Relaxed structures from a DFT study of Si substituting for Co at the coincidence interface of B20 CoSi(001) with N-terminated TiN(111)

They can include metastable forms and reference structures, such as a clean host or a free molecule. Learned potentials proposed many of the starting structures, and made any amorphous part.

A periodic cell (Co71N60Si73Ti45), relaxed in r2SCAN with the first 54 atoms held:
249
Lattice="8.7644 0 0 -4.3822 13.1466 0 0.7467 -0.1852 22.2947" pbc="T T T"
Ti 0.09 1.75 17.892
Ti 5.977 6.956 17.897
Ti 0.124 12.297 17.925
Ti 6.015 1.684 18.019
Ti 1.597 4.384 18.033
Ti 4.493 4.379 17.973
Ti 3.064 6.923 18.027
Ti 3.074 1.722 18.06
Ti 7.395 4.309 18.058
Ti 0.034 7.047 18.051
Ti 1.582 9.596 18.06
Ti 4.477 9.56 18.067
Ti -1.312 9.662 18.142
Ti -2.784 12.291 18.069
Ti 3.059 12.15 18.187
N 5.948 5.239 18.941
N 3.077 0.031 19.008
N 5.958 -0.015 18.958
N 1.532 2.603 18.969
N 4.574 2.638 19.04
N 7.462 2.602 19.043
N 3.011 5.203 19.038
N 0.084 5.272 19.012
N 8.906 0.105 19.114
N 4.559 7.703 19.064
N -1.406 7.953 19.092
N 0.186 10.664 19.104
N 1.567 7.877 19.211
N 3.033 10.432 19.178
N -2.846 10.471 19.238
Co 2.188 0.262 20.638
Si 5.327 7.133 20.629
Co -2.133 9.058 20.647
Co 2.132 9.245 20.639
Co 6.234 0.248 20.744
Si 5.294 2.733 20.652
Si 1.304 2.799 20.677
Si 0.887 11.247 20.675
Si -0.209 4.94 20.756
Co 2.172 4.979 20.778
Co 6.237 5.01 20.767
Si 1.281 7.085 20.806
Si -3.098 11.272 20.809
Si 8.546 0.301 20.894
Co 7.627 2.656 21.034
Co 3.392 11.308 21.538
Si 4.17 0.264 21.617
Si -0.113 9.065 21.648
Si 4.188 4.735 21.657
Co -0.956 6.961 21.7
Si 4.215 9.076 21.666
Co 3.294 2.582 21.787
Co 3.347 6.999 21.851
Co -1.056 11.274 21.852
Co 0.272 1.772 0.298
Co 4.817 1.878 0.505
Si 5.748 4.083 0.531
Si 1.223 4.106 0.629
Co 0.406 6.207 0.623
Co 0.448 10.619 0.632
Co 4.807 10.555 0.623
Si 1.311 12.827 0.608
Si -3.147 12.876 0.63
Co 4.815 6.254 0.664
Si 5.688 8.44 0.663
Si 1.279 8.502 0.705
Si 7.008 1.877 1.276
Si -1.701 6.211 1.447
Si 2.666 1.852 1.481
Co -0.858 3.963 1.524
Co 3.574 4.004 1.536
Si 2.678 6.244 1.546
Si 2.655 10.687 1.46
Co 3.528 12.795 1.517
Co -0.831 8.395 1.563
Co 3.555 8.426 1.586
Si -1.695 10.629 1.569
Co -0.837 12.796 1.552
Co 1.319 0.562 2.788
Co 5.721 0.571 2.763
Si 0.445 2.664 2.8
Si 4.871 2.675 2.804
Co 1.328 4.909 2.788
Co 5.731 4.905 2.768
Si 0.477 7.072 2.848
Si 4.872 7.069 2.849
Co 1.338 9.349 2.824
Co 5.715 9.327 2.825
Si 0.479 11.488 2.864
Si 4.846 11.478 2.852
Si 7.841 0.517 3.638
Si -0.904 4.87 3.63
Si 3.486 4.866 3.647
Si 3.48 0.505 3.675
Co 2.598 2.716 3.687
Co 6.983 2.715 3.685
Co -1.765 7.128 3.695
Co 2.609 7.133 3.71
Si -0.895 9.281 3.69
Si 3.472 9.303 3.681
Co -1.771 11.525 3.742
Co 2.611 11.534 3.715
Co 0.409 1.811 4.967
Co 4.8 1.817 4.981
Si 5.662 4.036 4.993
Si 1.278 4.052 4.979
Co 0.422 6.216 4.957
Co 4.806 6.201 4.95
Si 1.292 8.481 5.03
Si 5.687 8.476 5.018
Co 0.414 10.633 5
Co 4.785 10.624 5.006
Si -3.103 12.831 5.048
Si 1.279 12.835 5.067
Si 2.663 1.849 5.846
Co -0.866 4.002 5.834
Si -1.707 6.264 5.795
Si 2.668 6.258 5.811
Si 7.022 1.861 5.853
Co 3.523 3.973 5.851
Co -0.835 8.442 5.899
Co 3.519 8.442 5.872
Si -1.692 10.675 5.896
Si 2.638 10.682 5.877
Co 3.502 12.781 5.928
Co -0.844 12.782 5.956
Si 0.475 2.693 7.135
Co 1.326 4.931 7.085
Co 5.74 4.91 7.089
Si 4.865 7.114 7.09
Co 1.337 9.39 7.143
Co 5.761 9.354 7.13
Co 1.358 0.545 7.173
Co 5.692 0.56 7.201
Si 0.508 7.142 7.184
Si 4.845 11.49 7.23
Si 4.814 2.657 7.31
Si 0.435 11.473 7.435
Si 3.442 4.82 7.948
Si -0.882 4.874 7.947
Co -1.763 7.133 7.955
Co 2.609 7.104 7.999
Si 3.405 9.231 8.04
Si 3.524 0.533 8.149
Si 7.789 0.461 8.093
Co 2.623 2.723 8.123
Co 6.985 2.763 8.095
Si -0.806 9.292 8.15
Co -1.767 11.465 8.185
Co 2.447 11.568 8.436
Co 4.814 6.112 9.094
Co 0.37 1.868 9.17
Co 0.465 6.215 9.216
Co 4.725 10.559 9.222
Si 1.238 4.072 9.291
Si 5.673 8.478 9.292
Si 5.665 4.06 9.373
Si -3.171 12.863 9.416
Co 4.752 1.968 9.763
Si 7.016 6.117 9.973
Co 0.334 10.492 10.013
Si 2.587 5.952 10.084
Co 3.608 8.157 10.102
Si 7.096 1.885 10.24
Co -1.047 8.206 10.223
Si 1.21 12.835 10.162
Si 2.351 1.836 10.306
Si 1.267 8.179 10.305
Co -1.086 12.839 10.266
Co -0.752 4.128 10.356
Si 2.753 10.313 10.351
Si -2.022 10.461 10.37
Co 3.605 12.896 10.395
Si 4.662 6.243 11.158
N 1.723 2.494 11.85
N 4.547 2.605 11.84
N 7.39 2.662 11.813
N 3.107 5.417 11.8
N 1.638 12.995 11.924
N 8.93 -0.056 12.007
N 0.078 5.186 11.97
N 4.476 7.789 12.015
N 1.552 7.858 12.047
N -2.741 10.469 11.992
N 0.171 10.513 11.995
N 3.052 -0.03 12.07
N 5.844 5.393 12.095
N -1.379 7.874 12.063
N 3.005 10.475 12.064
Ti 7.469 0.833 12.948
Ti 4.54 0.921 12.878
Ti 0.173 3.491 12.886
Ti 3.101 3.47 12.899
Ti 5.944 3.532 12.992
Ti -1.327 6.149 13.037
Ti 1.522 6.098 13.022
Ti 3.052 8.738 13.048
Ti 0.083 8.801 12.966
Ti -1.289 11.424 12.995
Ti 4.534 11.403 12.997
Ti 1.601 0.817 13.078
Ti 5.968 8.752 13.076
Ti 1.566 11.361 13.134
Ti 4.469 6.145 13.466
N 5.975 1.73 14.234
N 1.593 4.334 14.22
N 7.432 4.343 14.247
N 0.122 1.731 14.254
N 3.084 1.745 14.251
N 4.486 4.324 14.313
N 0.11 6.988 14.323
N -1.329 9.633 14.341
N 4.499 9.623 14.324
N -2.795 12.229 14.316
N 0.133 12.245 14.331
N 3.067 12.251 14.298
N 2.967 7.026 14.38
N 5.979 7.029 14.393
N 1.569 9.607 14.355
Ti 7.44 2.619 15.441
Ti 3.058 -0.011 15.499
Ti 6 0.008 15.489
Ti 1.59 2.61 15.46
Ti 4.512 2.63 15.459
Ti 0.106 5.204 15.517
Ti 3.002 5.216 15.533
Ti 5.989 5.233 15.533
Ti -1.349 7.887 15.53
Ti 8.88 -0.052 15.551
Ti 1.583 7.873 15.554
Ti 4.472 7.915 15.604
Ti -2.8 10.506 15.562
Ti 0.11 10.49 15.555
Ti 3.064 10.498 15.582
N 1.599 0.857 16.725
N 4.511 0.894 16.703
N 7.43 0.861 16.693
N 0.116 3.49 16.68
N 3.033 3.468 16.714
N 5.982 3.473 16.687
N -1.309 6.122 16.725
N 4.479 6.092 16.732
N 1.609 11.386 16.747
N 1.546 6.122 16.754
N 3.018 8.734 16.82
N 0.102 8.783 16.797
N 5.975 8.786 16.779
N -1.351 11.391 16.762
N 4.502 11.372 16.817

A slab (Co71N60Si73Ti45, net moment 0.2 μB), relaxed in r2SCAN with the first 54 atoms held:
249
Lattice="8.7644 0 0 -4.3822 13.1466 0 0 0 33.54" pbc="T T F"
Ti 0.09 1.75 12.358
Ti 4.493 4.379 12.439
Ti 5.977 6.956 12.363
Ti 0.124 12.297 12.391
Ti 3.074 1.722 12.526
Ti 6.015 1.684 12.485
Ti -1.369 4.309 12.524
Ti 1.597 4.384 12.499
Ti 3.064 6.923 12.493
Ti 0.034 7.047 12.517
Ti 1.582 9.596 12.526
Ti 4.477 9.56 12.533
Ti -2.784 12.291 12.535
Ti -1.312 9.662 12.608
Ti 3.059 12.15 12.653
N 1.532 2.603 13.435
N 5.948 5.239 13.408
N 1.576 13.132 13.424
N 3.077 0.031 13.474
N 4.574 2.638 13.506
N 7.462 2.602 13.509
N 3.011 5.203 13.504
N 0.084 5.272 13.478
N 4.559 7.703 13.53
N 0.142 0.105 13.58
N -1.406 7.953 13.558
N 3.033 10.432 13.644
N 0.186 10.664 13.57
N 1.567 7.877 13.677
N -2.846 10.471 13.704
Co 2.188 0.262 15.104
Si 5.294 2.733 15.118
Si 1.304 2.799 15.143
Si 5.327 7.133 15.095
Co -2.133 9.058 15.113
Co 2.132 9.245 15.105
Si 0.887 11.247 15.142
Co 6.234 0.248 15.21
Si -0.209 4.94 15.222
Co 2.172 4.979 15.244
Co 6.237 5.01 15.233
Si 1.281 7.085 15.272
Si -3.098 11.272 15.275
Si 8.546 0.301 15.36
Co 7.627 2.656 15.5
Co 3.392 11.308 16.004
Si 4.17 0.264 16.083
Si 4.188 4.735 16.123
Si -0.113 9.065 16.114
Si 4.215 9.076 16.132
Co -0.956 6.961 16.166
Co 3.294 2.582 16.253
Co 3.347 6.999 16.317
Co -1.056 11.274 16.318
Si 0.124 12.278 5.612
N 0.122 10.71 6.426
N -1.219 13.07 6.437
N 1.464 13.069 6.438
N 0.123 0.004 6.496
N 1.59 2.615 6.488
N 4.503 2.628 6.546
N 7.418 2.615 6.483
N 0.123 5.275 6.511
N 3.032 5.288 6.506
N 5.971 5.291 6.498
N -1.325 7.94 6.505
N 1.568 7.936 6.512
N 4.5 7.916 6.524
N -2.784 10.539 6.588
N 3.025 10.535 6.592
Ti 1.592 0.92 7.249
Ti 7.416 0.921 7.245
Ti 0.121 8.846 7.242
Ti 0.123 3.548 7.266
Ti 3.029 3.589 7.288
Ti 5.977 3.589 7.278
Ti -1.33 6.202 7.282
Ti 1.57 6.201 7.295
Ti 4.503 6.188 7.287
Ti -2.812 8.79 7.335
Ti 3.048 8.791 7.342
Ti 4.502 11.445 7.343
Ti 4.504 1.045 7.483
Ti -1.434 11.362 7.558
Ti 1.676 11.362 7.566
N 0.121 1.721 8.754
N 3.035 1.716 8.781
N 5.974 1.713 8.776
N -1.345 4.358 8.771
N 1.585 4.357 8.783
N 4.5 4.379 8.786
N 0.12 7.016 8.799
N 3.031 7.016 8.808
N 5.971 7.02 8.792
N 1.564 9.645 8.821
N -1.321 9.651 8.809
N -2.804 12.261 8.816
N 3.052 12.257 8.809
N 4.504 9.626 8.855
N 0.125 12.241 8.892
Ti 1.581 2.609 9.911
Ti 7.421 2.638 9.883
Ti 3.035 5.269 9.933
Ti 5.964 5.291 9.923
Ti 4.505 2.649 9.972
Ti 0.117 5.281 9.969
Ti -1.333 7.934 9.95
Ti 1.579 7.909 9.992
Ti 4.484 7.894 9.987
Ti 0.12 10.525 10.034
Ti -4.266 13.092 9.986
Ti -1.344 13.138 9.995
Ti 1.6 13.131 10.003
Ti -2.819 10.479 10.055
Ti 3.068 10.477 10.054
N 0.106 3.506 11.13
N 5.975 3.496 11.14
N 1.588 0.868 11.19
N 4.506 0.904 11.179
N 7.432 0.871 11.156
N 3.032 3.498 11.169
N -1.323 6.14 11.152
N 1.557 6.13 11.192
N 4.487 6.107 11.158
N -2.798 8.766 11.229
N 0.11 8.773 11.246
N -1.361 11.386 11.235
N 1.618 11.377 11.228
N 3.035 8.72 11.261
N 4.5 11.369 11.288
Co 1.007 1.593 17.075
Co 5.558 1.696 17.279
Si 6.505 3.892 17.301
Si 1.959 3.914 17.406
Co 1.143 6.014 17.408
Si -2.329 8.255 17.446
Co -3.236 10.38 17.394
Co 1.185 10.422 17.413
Si 2.045 12.641 17.382
Si -2.402 12.691 17.405
Co 5.55 6.05 17.459
Si 2.024 8.309 17.489
Si 7.748 1.694 18.06
Si -0.957 6.026 18.231
Si 3.407 1.665 18.255
Co -0.116 3.78 18.348
Co 4.329 3.819 18.326
Si 3.412 6.058 18.33
Si -0.956 10.438 18.342
Si 3.385 10.484 18.256
Co -0.093 12.606 18.333
Co 4.274 12.583 18.308
Co -0.088 8.192 18.353
Co 4.299 8.221 18.369
Co 6.478 0.378 19.543
Co 2.059 0.374 19.568
Si 1.198 2.477 19.607
Si 5.616 2.481 19.589
Co 2.075 4.723 19.583
Co 6.479 4.723 19.552
Co -2.299 9.126 19.614
Co 2.081 9.142 19.624
Si -3.175 11.276 19.649
Si 1.217 6.874 19.662
Si 5.611 6.881 19.666
Si 1.217 11.286 19.652
Si 8.594 0.326 20.432
Si 4.222 0.319 20.452
Co 3.343 2.54 20.478
Co 7.72 2.556 20.483
Si -0.152 4.685 20.457
Si 4.228 4.681 20.46
Co -1.025 6.92 20.517
Co 3.354 6.93 20.525
Si -0.156 9.074 20.488
Si 4.221 9.088 20.485
Co -1.029 11.324 20.527
Co 3.352 11.327 20.512
Co 1.157 1.631 21.773
Co 5.551 1.629 21.761
Si 2.032 3.859 21.826
Si 6.42 3.863 21.832
Co 1.166 6.006 21.793
Co 5.549 6.003 21.785
Si 2.038 8.26 21.849
Co -3.218 10.403 21.798
Co 1.157 10.411 21.803
Si -2.359 12.643 21.833
Si 2.032 12.646 21.832
Si -2.342 8.256 21.851
Si 3.407 1.676 22.636
Si 7.785 1.673 22.635
Si -0.97 6.054 22.645
Si 3.41 6.062 22.649
Co -0.109 3.813 22.698
Co 4.275 3.82 22.687
Co -0.104 8.208 22.706
Co 4.277 8.214 22.716
Si -0.979 10.455 22.668
Si 3.403 10.455 22.656
Co -0.112 12.596 22.708
Co 4.27 12.592 22.701
Co 2.078 0.366 23.981
Co 6.467 0.37 23.981
Si 1.199 2.502 24.045
Si 5.588 2.509 24.034
Co 2.099 4.747 23.969
Co 6.482 4.745 23.971
Si 1.214 6.885 24.045
Si 5.596 6.894 24.045
Co -2.277 9.139 23.998
Co 2.099 9.142 23.986
Si -3.184 11.265 24.05
Si 1.194 11.289 24.08
Co 3.336 2.556 24.844
Si 4.228 4.697 24.841
Si -0.136 9.056 24.843
Si 4.199 0.302 24.892
Si 8.582 0.306 24.869
Co 7.722 2.521 24.868
Si -0.153 4.673 24.854
Co -1.032 6.898 24.858
Co 3.345 6.921 24.867
Si 4.232 9.074 24.877
Co -1.043 11.335 24.93
Co 3.346 11.286 24.893
Co 5.533 1.582 26.135
Co 1.212 5.97 26.141
Co 5.593 5.98 26.14
Co 1.214 1.595 26.177
Co -3.175 10.384 26.195
Co 1.181 10.379 26.174
Si -2.386 12.61 26.283
Si 2.092 3.85 26.432
Si 6.471 3.835 26.404
Si -2.315 8.177 26.398
Si 2.085 8.21 26.434
Si 1.984 12.595 26.381
Co -0.104 8.115 26.936
Si 7.783 1.609 27.041
Si 3.434 1.723 27.02
Co -0.113 3.765 26.979
Co 4.295 3.823 26.972
Si -0.935 5.963 27.013
Si 3.445 5.998 27.024
Co 4.268 8.16 26.993
Si -0.971 10.211 26.961
Co 4.203 12.548 27.005
Si 3.413 10.352 27.056

A slab (Co71N60Si73Ti45, net moment 0.5 μB), relaxed in r2SCAN with the first 54 atoms held:
249
Lattice="8.7644 0 0 -4.3822 13.1466 0 0 0 33.54" pbc="T T F"
Ti 0.09 1.75 12.358
Ti 4.493 4.379 12.439
Ti 5.977 6.956 12.363
Ti 0.124 12.297 12.391
Ti 3.074 1.722 12.526
Ti 6.015 1.684 12.485
Ti -1.369 4.309 12.524
Ti 1.597 4.384 12.499
Ti 3.064 6.923 12.493
Ti 0.034 7.047 12.517
Ti 1.582 9.596 12.526
Ti 4.477 9.56 12.533
Ti -2.784 12.291 12.535
Ti -1.312 9.662 12.608
Ti 3.059 12.15 12.653
N 1.532 2.603 13.435
N 5.948 5.239 13.408
N 1.576 13.132 13.424
N 3.077 0.031 13.474
N 4.574 2.638 13.506
N 7.462 2.602 13.509
N 3.011 5.203 13.504
N 0.084 5.272 13.478
N 4.559 7.703 13.53
N 0.142 0.105 13.58
N -1.406 7.953 13.558
N 3.033 10.432 13.644
N 0.186 10.664 13.57
N 1.567 7.877 13.677
N -2.846 10.471 13.704
Co 2.188 0.262 15.104
Si 5.294 2.733 15.118
Si 1.304 2.799 15.143
Si 5.327 7.133 15.095
Co -2.133 9.058 15.113
Co 2.132 9.245 15.105
Si 0.887 11.247 15.142
Co 6.234 0.248 15.21
Si -0.209 4.94 15.222
Co 2.172 4.979 15.244
Co 6.237 5.01 15.233
Si 1.281 7.085 15.272
Si -3.098 11.272 15.275
Si 8.546 0.301 15.36
Co 7.627 2.656 15.5
Co 3.392 11.308 16.004
Si 4.17 0.264 16.083
Si 4.188 4.735 16.123
Si -0.113 9.065 16.114
Si 4.215 9.076 16.132
Co -0.956 6.961 16.166
Co 3.294 2.582 16.253
Co 3.347 6.999 16.317
Co -1.056 11.274 16.318
N 0.122 0.021 6.531
N 3.042 0.026 6.529
N 5.965 0.024 6.524
N 1.582 2.661 6.505
N 4.502 2.661 6.503
N 7.426 2.661 6.5
N 0.123 5.304 6.514
N 3.039 5.303 6.512
N 5.963 5.305 6.503
N -1.339 7.934 6.531
N 1.583 7.93 6.54
N 4.499 7.934 6.536
N -2.802 10.549 6.55
N 0.122 10.549 6.544
N 3.043 10.546 6.552
Ti 1.579 0.946 7.276
Ti 4.505 0.943 7.272
Ti 7.427 0.946 7.271
Ti 0.122 3.581 7.26
Ti 3.042 3.582 7.263
Ti 5.963 3.582 7.252
Ti -1.34 6.212 7.279
Ti 1.58 6.21 7.294
Ti 4.503 6.208 7.28
Ti -2.804 8.829 7.312
Ti 0.123 8.829 7.309
Ti 3.042 8.831 7.323
Ti -1.34 11.455 7.306
Ti 1.583 11.458 7.309
Ti 4.502 11.454 7.323
N 0.121 1.744 8.816
N 3.042 1.745 8.82
N 5.964 1.741 8.814
N -1.342 4.372 8.8
N 1.583 4.37 8.813
N 4.5 4.38 8.802
N 0.119 7.014 8.837
N 3.034 7.011 8.837
N 5.969 7.016 8.82
N 0.123 12.251 8.842
N 3.047 12.251 8.844
N -1.337 9.64 8.859
N 1.577 9.632 8.869
N 4.504 9.639 8.858
N -2.802 12.255 8.855
Ti 3.027 0 9.935
Ti 1.578 2.637 9.912
Ti 4.504 2.636 9.935
Ti 7.42 2.665 9.882
Ti 3.038 5.276 9.928
Ti 5.96 5.293 9.919
Ti 1.61 13.14 9.945
Ti 0.119 5.291 9.973
Ti -1.337 7.916 9.954
Ti 1.584 7.895 10.007
Ti 4.485 7.901 9.986
Ti -2.807 10.496 10.02
Ti 0.127 10.52 9.97
Ti 3.053 10.496 10.022
Ti -4.267 13.119 9.984
N 0.106 3.502 11.142
N 5.969 3.494 11.139
N 1.592 0.863 11.187
N 4.505 0.898 11.166
N 7.428 0.865 11.156
N 3.038 3.496 11.169
N -1.326 6.144 11.161
N 1.559 6.131 11.203
N 4.488 6.108 11.163
N -2.799 8.778 11.224
N 0.11 8.78 11.246
N -1.351 11.396 11.216
N 1.608 11.383 11.21
N 3.036 8.729 11.258
N 4.5 11.371 11.272
Co 1.009 1.594 17.077
Co 5.558 1.696 17.28
Si 6.505 3.892 17.303
Si 1.959 3.914 17.408
Co 1.144 6.015 17.409
Si -2.329 8.253 17.447
Co -3.234 10.379 17.394
Co 1.186 10.422 17.412
Si 2.046 12.641 17.381
Si -2.402 12.69 17.404
Co 5.551 6.049 17.46
Si 2.023 8.309 17.49
Si 7.748 1.694 18.059
Si -0.957 6.026 18.232
Si 3.407 1.665 18.253
Co -0.117 3.781 18.349
Co 4.328 3.821 18.326
Si 3.412 6.058 18.331
Si -0.956 10.436 18.34
Si 3.386 10.484 18.254
Co -0.092 12.605 18.331
Co 4.274 12.584 18.307
Co -0.089 8.191 18.354
Co 4.299 8.22 18.369
Co 6.477 0.379 19.542
Co 2.057 0.375 19.565
Si 1.197 2.479 19.605
Si 5.617 2.482 19.59
Co 2.074 4.725 19.585
Co 6.477 4.723 19.556
Co -2.3 9.124 19.616
Co 2.083 9.141 19.625
Si -3.175 11.273 19.646
Si 1.219 11.285 19.649
Si 1.216 6.875 19.664
Si 5.611 6.881 19.669
Si 4.223 0.321 20.444
Si 8.594 0.328 20.428
Co 3.343 2.545 20.472
Co 7.72 2.557 20.486
Si -0.154 4.688 20.46
Si 4.229 4.683 20.462
Co -1.026 6.921 20.521
Co 3.354 6.93 20.528
Si -0.157 9.073 20.489
Si 4.224 9.087 20.487
Co -1.03 11.321 20.522
Co 3.356 11.324 20.51
Co 1.155 1.636 21.772
Co 5.551 1.631 21.766
Si 2.028 3.866 21.826
Si 6.418 3.864 21.836
Co 1.163 6.011 21.798
Co 5.549 6.004 21.792
Co -3.211 10.403 21.803
Co 1.164 10.408 21.798
Si -2.364 12.642 21.82
Si 2.04 12.648 21.822
Si -2.341 8.256 21.857
Si 2.037 8.26 21.852
Si 3.395 1.686 22.613
Si 7.783 1.677 22.638
Co -0.113 3.816 22.703
Co 4.271 3.816 22.694
Si -0.974 6.055 22.652
Si 3.408 6.06 22.651
Co -0.106 8.213 22.719
Co 4.276 8.213 22.72
Si 3.407 10.45 22.651
Si -0.975 10.452 22.667
Co -0.11 12.587 22.684
Co 4.271 12.594 22.698
Co 2.082 0.366 23.965
Co 6.471 0.365 23.989
Si 1.202 2.509 24.042
Co 2.097 4.744 23.979
Co 6.479 4.739 23.985
Si 1.211 6.89 24.046
Si 5.593 6.889 24.049
Co -2.264 9.141 24.009
Co 2.097 9.143 23.998
Si 1.212 11.279 24.049
Si 5.595 2.515 24.052
Si -3.166 11.269 24.052
Si 8.613 0.315 24.844
Si 4.216 0.359 24.752
Si 4.224 4.69 24.847
Co 3.343 2.54 24.861
Co 7.725 2.52 24.888
Si -0.159 4.676 24.86
Co -1.037 6.904 24.87
Co 3.342 6.918 24.87
Si -0.14 9.066 24.871
Si 4.226 9.069 24.878
Co 3.357 11.287 24.881
Co -1.005 11.37 24.958
Co 1.194 5.986 26.142
Co 5.578 5.97 26.148
Co 5.485 1.542 26.171
Co 1.21 1.603 26.17
Co -3.184 10.367 26.18
Co 1.162 10.414 26.19
Si -2.392 12.614 26.321
Si 2.161 12.647 26.325
Si 6.462 3.819 26.433
Si 2.076 3.88 26.409
Si -2.337 8.152 26.4
Si 2.07 8.227 26.422
Co -0.119 3.774 26.99
Co 4.279 3.821 26.99
Si -0.951 5.964 27.026
Si 3.427 6.002 27.028
Co -0.122 8.12 26.968
Co 4.249 8.16 26.994
Co 4.252 12.546 27.005
Si 7.814 1.619 27.068
Si 3.349 1.769 27.063
Si -1.062 10.174 27.073
Si 3.429 10.367 27.066
Si -0.059 12.394 27.087
